Relaxed surfaces of Li6Nb4Mn5H30 (Imm2)

Miller indices refer to the conventional cell with roughly a = 4.4 Å, b = 21.9 Å, c = 6.2 Å. A slab's termination, or an adsorbate's site, needn't be the most stable one. Unless it was free, the lattice is the bulk crystal's, which may come from another functional.

A (101) slab (90 H, 18 Li, 15 Mn and 12 Nb atoms, net moment 3 μB), relaxed in r2SCAN with the first 45 atoms held:
135
Lattice="7.6178 0 0 -3.8089 10.9147 0 0 0 24.0497" pbc="T T F"
H 7.018 1.204 11.043
H 5.066 2.308 11.02
H 3.196 3.214 11.011
H -0.555 3.429 10.974
H 1.258 4.37 11.021
Li 5.077 4.398 11.028
H -0.573 5.44 11.02
H 3.236 5.475 11.02
Li 1.268 6.516 11.028
H 5.067 6.545 11.021
H 3.254 7.485 10.974
H -0.613 7.701 11.011
H 1.257 8.607 11.02
H 3.21 9.711 11.043
Li 1.375 1.965 11.103
Li -2.434 8.95 11.103
H 1.565 0 11.237
Li 5.277 0 11.168
H 3.429 1.112 11.16
H -0.379 9.802 11.16
Mn 6.37 2.381 11.937
Mn 2.571 4.355 11.944
Mn -1.238 6.56 11.944
Mn 2.561 8.534 11.937
Mn 2.884 0 12.164
H 5.748 1.204 12.85
H 1.905 3.214 12.848
Nb 0.01 4.335 12.821
Nb 3.819 6.58 12.821
H -1.904 7.701 12.848
H 1.939 9.711 12.85
Nb 3.907 2.149 12.883
H 0.059 2.259 12.855
H 5.699 3.429 12.915
H 3.87 4.382 12.857
H -1.882 5.44 12.882
H 1.927 5.475 12.882
H 0.061 6.533 12.857
H 1.89 7.485 12.915
H 3.867 8.655 12.855
Nb 0.098 8.766 12.883
Li 0.234 0 12.978
H 2.124 1.112 13.017
H -1.685 9.802 13.017
H 4.181 0 13.076
H 0.011 2.38 7.427
H 1.937 3.399 7.385
Li 0.024 4.43 7.397
Li 3.833 6.485 7.397
H -1.872 7.516 7.385
H 3.819 8.535 7.427
Li 0.409 0 7.531
H 4.05 0 7.522
H 6.154 1.132 7.52
H 1.889 1.264 7.491
H 5.703 3.19 7.51
H 3.795 4.362 7.495
H -1.833 5.45 7.474
H 1.976 5.464 7.474
H -0.014 6.552 7.495
H 1.894 7.725 7.51
H -1.92 9.651 7.491
H 2.345 9.782 7.52
Li 3.755 2.013 7.584
Li -0.054 8.902 7.584
Mn 5.411 0 8.413
Mn 1.257 2.402 8.45
Mn 5.106 4.359 8.481
Mn 1.297 6.556 8.481
Mn -2.552 8.513 8.45
Nb 6.47 2.246 9.139
Nb 2.544 4.349 9.102
Nb -1.265 6.565 9.102
Nb 2.661 8.668 9.139
Li 2.558 0 9.197
H 0.676 1.174 9.293
H 4.733 1.171 9.267
H 2.606 2.22 9.278
H 4.394 3.219 9.321
H 0.543 3.495 9.331
H -1.174 4.4 9.317
H 0.623 5.393 9.309
H 4.432 5.521 9.309
H 2.635 6.515 9.317
H 4.352 7.42 9.331
H 0.586 7.696 9.321
H -1.202 8.695 9.278
H -3.133 9.741 9.293
H 0.924 9.744 9.267
H 6.644 0 9.426
H 4.497 1.209 14.646
H 4.501 3.441 14.572
H -1.271 4.345 14.629
Li 2.561 4.376 14.575
H 0.734 5.465 14.636
H 4.542 5.45 14.636
Li -1.248 6.538 14.575
H 2.538 6.57 14.629
H 0.692 7.474 14.572
H 0.688 9.706 14.646
Li 6.43 1.923 14.705
H 2.507 2.295 14.665
H 0.677 3.167 14.695
H 4.486 7.747 14.695
H -1.302 8.62 14.665
Li 2.622 8.992 14.705
Li 2.761 0 14.764
H 0.771 1.076 14.818
H -3.038 9.839 14.818
H 6.526 0 15.166
Mn 3.851 2.366 15.562
Mn 0.031 4.361 15.587
Mn 3.84 6.553 15.587
Mn 0.042 8.548 15.562
Mn 0.326 0 15.943
Nb 5.111 4.355 16.198
Nb 1.302 6.56 16.198
Nb 1.39 2.161 16.288
Nb -2.419 8.753 16.288
Li 5.183 0 16.464
H 3.233 1.195 16.49
H 5.168 2.291 16.482
H -0.609 3.239 16.546
H 3.205 5.43 16.537
H -0.604 5.485 16.537
H 3.2 7.676 16.546
H 1.359 8.624 16.482
H -0.576 9.72 16.49
H 1.308 4.388 16.562
H 5.117 6.527 16.562
H 3.218 3.364 16.658
H -0.591 7.551 16.658
H 1.61 0 16.906
H -0.268 1.13 16.951
H 3.541 9.784 16.951

A (031) slab (90 H, 18 Li, 15 Mn and 12 Nb atoms, net moment 2.7 μB), relaxed in r2SCAN with the first 63 atoms held:
135
Lattice="4.3811 0 0 2.1905 14.3705 0 0 0 29.8451" pbc="T T F"
H 3.243 11.217 11.961
H 5.52 11.217 11.961
Li 4.381 4.193 12.123
H 2.191 4.25 12.19
Mn 4.381 1.206 12.297
Li 2.191 13.016 12.408
H 4.381 13.071 12.447
H 1.055 6.058 12.591
H 3.326 6.058 12.591
H 4.381 7.784 12.769
H 1.186 0.419 12.989
H 3.195 0.419 12.989
Nb 2.191 7.743 12.966
Li 2.191 2.606 13.292
H 3.195 9.682 13.261
H 5.567 9.682 13.261
H 4.381 2.338 13.43
Mn 2.191 5.298 13.414
H 2.191 11.378 13.796
Nb 4.381 11.361 13.829
Mn 4.381 8.877 13.932
H 1.055 4.368 14.038
H 3.326 4.368 14.038
H 3.329 13.27 14.306
H 5.433 13.27 14.306
Li 4.381 6.2 14.467
H 2.191 6.33 14.619
H 2.191 0.687 14.747
Nb 4.381 0.723 14.735
H 3.277 7.994 14.71
H 5.485 7.994 14.71
Mn 2.191 12.411 15.024
H 1.068 2.593 15.195
H 3.313 2.593 15.195
H 4.381 9.823 15.224
Li 2.191 9.645 15.468
H 3.313 11.528 15.748
H 5.449 11.528 15.748
H 4.381 4.279 15.772
Nb 2.191 4.48 15.761
Mn 2.191 1.742 15.956
Li 4.381 13.434 16.153
H 2.191 13.464 16.213
H 1.104 6.165 16.277
H 3.277 6.165 16.277
H 1.052 0.9 16.695
H 3.329 0.9 16.695
Li 4.381 8.246 16.856
H 2.191 8.303 16.923
Mn 4.381 5.26 17.03
Li 4.381 2.7 17.141
H 2.191 2.755 17.18
H 3.326 10.112 17.324
H 5.437 10.112 17.324
H 4.381 11.838 17.503
H 1.186 4.473 17.722
H 3.195 4.473 17.722
Nb 2.191 11.797 17.699
Li 2.191 6.66 18.025
H 3.195 13.735 17.994
H 5.567 13.735 17.994
Mn 2.191 9.352 18.148
H 4.381 6.391 18.163
H 2.191 0.009 7.472
Li 4.381 0.423 7.546
H 1.125 1.991 7.794
H 3.256 1.991 7.794
H 4.381 3.817 7.803
H 1.128 5.674 8.289
H 3.253 5.674 8.289
Nb 2.191 3.65 8.383
H 2.191 11.836 8.444
Mn 2.191 1.146 8.673
Li 4.381 12.819 8.662
H 2.191 7.394 8.929
Mn 4.381 4.837 9.065
H 1.025 0.264 9.29
H 3.356 0.264 9.29
Nb 4.381 7.274 9.272
H 3.283 9.283 9.427
H 5.479 9.283 9.427
Li 4.381 2.108 9.743
H 2.191 2.298 9.795
H 1.085 3.958 9.922
H 3.297 3.958 9.922
H 4.381 11.067 9.93
Nb 2.191 11 10.094
Mn 2.191 8.381 10.21
H 4.381 5.74 10.423
H 3.239 12.863 10.429
H 5.523 12.863 10.429
Li 2.191 5.583 10.749
H 3.32 7.476 10.942
H 5.442 7.476 10.942
Nb 2.191 0.402 11.019
H 4.381 0.213 11.05
Mn 4.381 12.065 11.233
Li 4.381 9.405 11.426
H 1.106 2.097 11.525
H 3.275 2.097 11.525
H 2.191 9.366 11.471
H 4.381 1.003 18.464
Nb 2.191 1.064 18.663
Mn 4.381 12.938 18.656
H 3.299 8.411 18.819
H 5.463 8.411 18.819
H 1.158 2.945 18.977
H 3.223 2.945 18.977
Li 4.381 10.274 19.251
H 2.191 4.645 19.386
H 3.26 12.038 19.423
H 5.502 12.038 19.423
Nb 4.381 4.75 19.547
H 2.191 10.252 19.452
Mn 4.381 2.081 19.621
H 1.046 6.604 19.869
H 3.335 6.604 19.869
Li 2.191 13.789 20.004
H 4.381 13.852 19.987
H 1.122 1.228 20.434
H 3.259 1.228 20.434
Mn 2.191 5.724 20.541
H 4.381 8.191 20.501
Nb 2.191 8.422 20.61
Li 2.191 3.101 20.925
H 4.381 3.1 20.879
H 3.218 10.073 21.061
H 5.544 10.073 21.061
H 1.083 4.884 21.365
H 3.299 4.884 21.365
Mn 4.381 9.148 21.715
H 2.191 6.677 21.824
Li 4.381 6.556 21.923
H 3.183 8.296 22.374
H 5.579 8.296 22.374

A (051) slab (90 H, 18 Li, 15 Mn and 12 Nb atoms, net moment 3 μB), relaxed in r2SCAN with the first 45 atoms held:
135
Lattice="4.3811 0 0 2.1905 19.0226 0 0 0 24.0845" pbc="T T F"
H 4.381 8.918 10.966
H 3.195 10.878 10.969
H 5.567 10.878 10.969
H 3.259 18.412 11.031
H 5.503 18.412 11.031
Nb 2.191 1.358 11.11
Nb 4.381 12.646 11.103
H 2.191 12.655 11.066
H 3.329 14.614 11.089
H 5.433 14.614 11.089
Nb 2.191 16.487 11.051
H 4.381 16.455 11.072
H 4.381 1.166 11.17
H 1.104 3.118 11.19
H 3.277 3.118 11.19
Li 4.381 5.279 11.234
H 1.055 7.202 11.223
H 3.326 7.202 11.223
Nb 2.191 8.928 11.166
H 2.191 5.351 11.284
Mn 4.381 10.266 11.82
Mn 2.191 13.96 11.999
Mn 4.381 17.778 11.98
Mn 4.381 2.43 12.145
Mn 2.191 6.671 12.209
Li 2.191 4.033 12.76
H 3.277 9.604 12.794
H 5.485 9.604 12.794
H 4.381 11.504 12.836
Li 4.381 15.233 12.837
H 2.191 0.04 12.913
H 3.313 13.285 12.919
H 5.449 13.285 12.919
H 2.191 15.276 12.888
H 3.243 17.146 12.905
H 5.52 17.146 12.905
Li 2.191 19 12.89
H 1.186 1.839 13.011
H 3.195 1.839 13.011
H 4.381 3.807 12.961
H 1.055 5.925 13.045
H 3.326 5.925 13.045
Li 4.381 7.806 13.004
H 2.191 7.97 13.119
Li 2.191 11.392 13.117
H 4.381 3.905 7.144
H 1.135 5.805 7.14
H 3.246 5.805 7.14
H 2.191 7.611 7.323
H 3.293 9.553 7.322
H 5.469 9.553 7.322
H 4.381 11.398 7.381
H 3.284 13.336 7.442
H 5.478 13.336 7.442
H 2.191 15.121 7.442
H 3.324 16.968 7.534
H 5.438 16.968 7.534
H 1.093 2.134 7.592
H 3.288 2.134 7.592
H 2.191 0.271 7.685
Li 4.381 0.367 7.737
Nb 2.191 3.861 7.742
Nb 4.381 7.572 7.687
Nb 2.191 11.36 7.7
Nb 4.381 15.245 7.76
Mn 4.381 5.219 8.104
Mn 2.191 8.892 8.296
Mn 4.381 12.66 8.407
Mn 2.191 16.319 8.52
Mn 2.191 1.578 8.625
H 1.08 4.555 9.144
H 3.301 4.555 9.144
Li 4.381 18.015 9.093
H 4.381 6.397 9.219
H 1.067 8.189 9.241
H 3.314 8.189 9.241
Li 4.381 10.128 9.279
H 2.191 10.188 9.264
H 3.236 11.99 9.315
H 5.526 11.99 9.315
Li 2.191 13.893 9.342
Li 4.381 2.685 9.449
H 4.381 13.946 9.357
H 3.372 15.704 9.409
H 5.39 15.704 9.409
H 2.191 17.689 9.359
H 1.048 0.841 9.459
H 3.333 0.841 9.459
H 2.191 2.946 9.473
Li 2.191 6.284 9.576
H 1.046 4.465 14.545
H 3.335 4.465 14.545
H 1.162 0.693 14.605
H 3.219 0.693 14.605
H 2.191 2.459 14.565
H 3.202 16.001 14.602
H 5.56 16.001 14.602
H 2.191 17.712 14.591
Nb 4.381 2.586 14.697
H 3.306 12.243 14.675
H 5.456 12.243 14.675
H 4.381 13.999 14.69
H 4.381 6.159 14.766
Nb 2.191 6.387 14.815
H 1.132 8.182 14.783
H 3.25 8.182 14.783
Nb 4.381 17.821 14.77
H 2.191 10.368 14.937
Nb 2.191 14.054 14.904
Li 4.381 10.261 15.137
Mn 4.381 0.022 15.446
Mn 2.191 3.789 15.418
Mn 4.381 15.404 15.461
Mn 4.381 7.47 15.674
Mn 2.191 11.766 15.716
H 4.381 1.326 16.403
H 1.082 3.182 16.426
H 3.299 3.182 16.426
H 2.191 5.048 16.419
Li 2.191 9.14 16.438
Li 2.191 1.349 16.454
Li 4.381 4.979 16.513
H 1.207 6.825 16.531
H 3.174 6.825 16.531
H 3.263 14.758 16.463
H 5.499 14.758 16.463
Li 2.191 16.622 16.498
H 4.381 16.655 16.475
H 3.312 18.434 16.451
H 5.45 18.434 16.451
H 4.381 8.809 16.59
H 3.282 11.034 16.633
H 5.48 11.034 16.633
Li 4.381 12.75 16.612
H 2.191 13.115 16.62

A (010) slab (30 H, 6 Li, 5 Mn and 4 Nb atoms, net moment 1 μB), relaxed in r2SCAN with the first 16 atoms held:
45
Lattice="4.3811 0 0 0 6.2319 0 0 0 25.6947" pbc="T T F"
H 1.052 1.544 11.718
H 3.329 1.544 11.718
H 1.138 4.66 11.752
H 3.243 4.66 11.752
Mn 2.191 1.531 12.838
Li 0 3.054 12.794
H 2.191 3.119 12.811
H 2.191 6.158 12.823
Nb 0 6.172 12.858
H 1.186 4.648 13.763
H 3.195 4.648 13.763
H 1.068 1.506 13.979
H 3.313 1.506 13.979
Mn 0 4.635 14.811
H 0 0 14.933
H 0 3.041 14.885
H 0 5.159 7.26
H 1.054 1.544 7.416
H 3.327 1.544 7.417
Li 0 3.374 8.033
H 2.191 6.176 8.422
Nb 0 0.269 8.494
H 2.19 3.16 8.531
Mn 2.191 1.546 8.624
H 1.095 4.656 9.483
H 3.287 4.657 9.482
H 1.059 1.489 9.742
H 3.322 1.489 9.742
H 0 3.023 10.631
Nb 2.191 3.109 10.596
H 0 6.215 10.638
Mn 0 4.615 10.659
Li 2.191 6.187 10.659
Nb 2.191 3.137 15.128
Li 2.2 0.022 15.212
H 1.015 1.718 15.978
H 1.085 4.617 16.016
H 3.298 4.608 16.026
H 3.429 1.835 16.23
Li 0.034 0.327 16.984
Mn 2.08 1.92 17.049
H 2.115 0.297 17.129
Li 0.006 3.294 17.19
H 2.085 3.409 17.617
H 0.771 1.779 18.058
